Relaxed crystal structures

Fe5Pd (F-43m), relaxed in r2SCAN:
{"group": "F-43m", "cell": {"a": 6.757}, "sites": [["Fe", "4a", 0, 0, 0], ["Fe", "16e", 0.6255, 0.6255, 0.6255], ["Pd", "4c", 0.25, 0.25, 0.25]]}

Fe5Pd (P4/nmm), relaxed in r2SCAN:
{"group": "P4/nmm", "origin": 2, "cell": {"a": 2.877, "c": 17.972}, "sites": [["Pd", "2c", 0.25, 0.25, 0.0554], ["Fe", "2c", 0.25, 0.25, 0.8574], ["Fe", "2c", 0.25, 0.25, 0.2227], ["Fe", "2c", 0.25, 0.25, 0.6983], ["Fe", "2c", 0.25, 0.25, 0.3812], ["Fe", "2c", 0.25, 0.25, 0.5393]]}

Fe5Pd (P4/mmm), relaxed in r2SCAN:
{"group": "P4/mmm", "cell": {"a": 2.825, "c": 18.729}, "sites": [["Fe", "1a", 0, 0, 0], ["Pd", "2h", 0.5, 0.5, 0.097], ["Fe", "2g", 0, 0, 0.1882], ["Fe", "2h", 0.5, 0.5, 0.2663], ["Fe", "2g", 0, 0, 0.344], ["Fe", "2h", 0.5, 0.5, 0.4222], ["Fe", "1b", 0, 0, 0.5]]}

Fe5Pd (Cmme), relaxed in r2SCAN:
{"group": "Cmme", "cell": {"a": 2.958, "b": 4.167, "c": 24.292}, "sites": [["Pd", "4g", 0, 0.25, 0.049], ["Fe", "4g", 0, 0.25, 0.8642], ["Fe", "4g", 0, 0.25, 0.217], ["Fe", "4g", 0, 0.25, 0.702], ["Fe", "4g", 0, 0.25, 0.3788], ["Fe", "4g", 0, 0.25, 0.5405]]}

Fe5Pd (P4/mmm), relaxed in r2SCAN:
{"group": "P4/mmm", "cell": {"a": 2.867, "c": 36.137}, "sites": [["Fe", "1a", 0, 0, 0], ["Pd", "2h", 0.5, 0.5, 0.0444], ["Pd", "2g", 0, 0, 0.0997], ["Fe", "2h", 0.5, 0.5, 0.1436], ["Fe", "2g", 0, 0, 0.1835], ["Fe", "2h", 0.5, 0.5, 0.2229], ["Fe", "2g", 0, 0, 0.2626], ["Fe", "2h", 0.5, 0.5, 0.3022], ["Fe", "2g", 0, 0, 0.3416], ["Fe", "2h", 0.5, 0.5, 0.3812], ["Fe", "2g", 0, 0, 0.4208], ["Fe", "2h", 0.5, 0.5, 0.4604], ["Fe", "1b", 0, 0, 0.5]]}

Fe5Pd (P4/nmm), relaxed in r2SCAN:
{"group": "P4/nmm", "origin": 2, "cell": {"a": 2.864, "c": 36.199}, "sites": [["Fe", "2c", 0.25, 0.25, 0.0197], ["Fe", "2c", 0.25, 0.25, 0.9402], ["Pd", "2c", 0.25, 0.25, 0.1037], ["Pd", "2c", 0.25, 0.25, 0.841], ["Fe", "2c", 0.25, 0.25, 0.2029], ["Fe", "2c", 0.25, 0.25, 0.7571], ["Fe", "2c", 0.25, 0.25, 0.2823], ["Fe", "2c", 0.25, 0.25, 0.6781], ["Fe", "2c", 0.25, 0.25, 0.3616], ["Fe", "2c", 0.25, 0.25, 0.599], ["Fe", "2c", 0.25, 0.25, 0.4406], ["Fe", "2c", 0.25, 0.25, 0.5197]]}

Fe5Pd (P4/mmm), relaxed in r2SCAN:
{"group": "P4/mmm", "cell": {"a": 2.872, "c": 26.988}, "sites": [["Pd", "1a", 0, 0, 0], ["Pd", "2h", 0.5, 0.5, 0.0716], ["Fe", "2g", 0, 0, 0.1294], ["Fe", "2h", 0.5, 0.5, 0.1828], ["Fe", "2g", 0, 0, 0.2355], ["Fe", "2h", 0.5, 0.5, 0.2884], ["Fe", "2g", 0, 0, 0.3414], ["Fe", "2h", 0.5, 0.5, 0.3941], ["Fe", "2g", 0, 0, 0.4471], ["Fe", "1d", 0.5, 0.5, 0.5]]}
